Relaxed structures: I4/mmm In(001) on I4/mmm TiAl3(112)

5 cells of In(001) on 2 of TiAl3(112), with [2-10] along [1-31]; the film is strained by +3.2% and −3.3% in the plane and +0.5% along its normal. The learned potential PET-MAD placed the film on the substrate, for up to three pairs of terminations. DFT then relaxed up to 6 Å on each side of the interface, with the rest of the substrate held and the rest of the film rigid, and the same atoms of each slab alone.

The interface (Al36In25Ti12), relaxed in r2SCAN+rVV10:
73
Lattice="5.0545 5.3961 0 -5.0545 5.3961 0 0 0 38.4" pbc="T T F"
Al 0.319 1.389 7.638
Al 0.318 4.015 7.639
Al -2.335 5.4 7.584
Al 2.72 5.4 7.584
Al 0.32 6.785 7.638
Al 0.317 9.411 7.639
Ti -2.141 2.7 7.691
Ti -2.141 8.097 7.691
Al -0.694 2.699 9.944
Al -3.244 4.047 9.909
Al 1.81 4.047 9.909
Ti -0.726 5.397 9.881
Ti 4.329 5.397 9.881
Al -3.245 6.745 9.909
Al 1.809 6.745 9.909
Al -0.694 8.095 9.944
Ti 0.734 2.698 12.19
Al -1.793 4.047 12.19
Al 3.261 4.047 12.19
Al -4.321 5.396 12.19
Al 0.734 5.396 12.19
Al -1.793 6.745 12.19
Al 3.261 6.745 12.19
Ti 0.734 8.094 12.19
Al -0.353 1.349 14.472
Al 2.174 2.698 14.472
Al -0.353 4.047 14.472
Ti -2.88 5.396 14.472
Ti 2.174 5.396 14.472
Al -0.353 6.745 14.472
Al 2.174 8.094 14.472
Al -0.353 9.443 14.472
Al 1.106 1.334 16.743
Al 1.097 4.046 16.748
Al -1.399 5.389 16.734
Al 3.63 5.394 16.729
Al 1.086 6.738 16.731
Al 1.087 9.446 16.741
Ti -1.434 2.69 16.766
Ti -1.431 8.09 16.784
Al 2.565 6.723 18.944
Al 0.098 2.672 19.012
Al -2.48 4.085 18.967
Al 2.591 4.064 18.974
Ti 5.038 5.387 19.035
Al -2.46 6.694 19.002
Al 0.132 8.068 19.033
Ti 0.013 5.367 19.093
In 1.693 2.635 21.484
In -1.068 3.841 21.54
In 3.4 5.709 21.475
In 0.928 9.526 21.486
In -0.556 6.79 21.599
In 2.373 7.968 23.875
In 1.757 4.908 23.985
In 0.301 1.985 24.138
In -0.662 8.629 24.143
In -2.074 5.682 24.244
In 1.894 2.698 26.796
In -1.139 3.777 26.796
In -4.171 4.857 26.796
In 2.905 5.936 26.796
In -0.128 7.015 26.796
In -0.13 1.611 29.138
In 0.881 4.849 29.138
In -2.151 5.928 29.138
In 1.892 8.086 29.138
In -1.141 9.166 29.138
In 1.891 2.693 31.503
In -1.141 3.772 31.503
In -4.174 4.851 31.503
In 2.902 5.931 31.503
In -0.13 7.01 31.503

The strained slab of I4/mmm In(001) alone (In25), relaxed in r2SCAN+rVV10:
25
Lattice="5.0545 5.3961 0 -5.0545 5.3961 0 0 0 23.04" pbc="T T F"
In 1.961 2.554 6.596
In -1.072 3.633 6.596
In -4.104 4.713 6.596
In 2.972 5.792 6.596
In -0.061 6.871 6.596
In -0.06 1.475 9.048
In 0.95 4.713 9.048
In -2.082 5.792 9.048
In 1.961 7.951 9.048
In -1.071 9.03 9.048
In 1.964 2.559 11.521
In -1.068 3.638 11.521
In -4.101 4.717 11.521
In 2.975 5.797 11.521
In -0.058 6.876 11.521
In -0.059 1.472 13.863
In 0.952 4.71 13.863
In -2.081 5.789 13.863
In 1.962 7.947 13.863
In -1.07 9.026 13.863
In 1.962 2.554 16.228
In -1.071 3.633 16.228
In -4.103 4.712 16.228
In 2.973 5.791 16.228
In -0.06 6.871 16.228
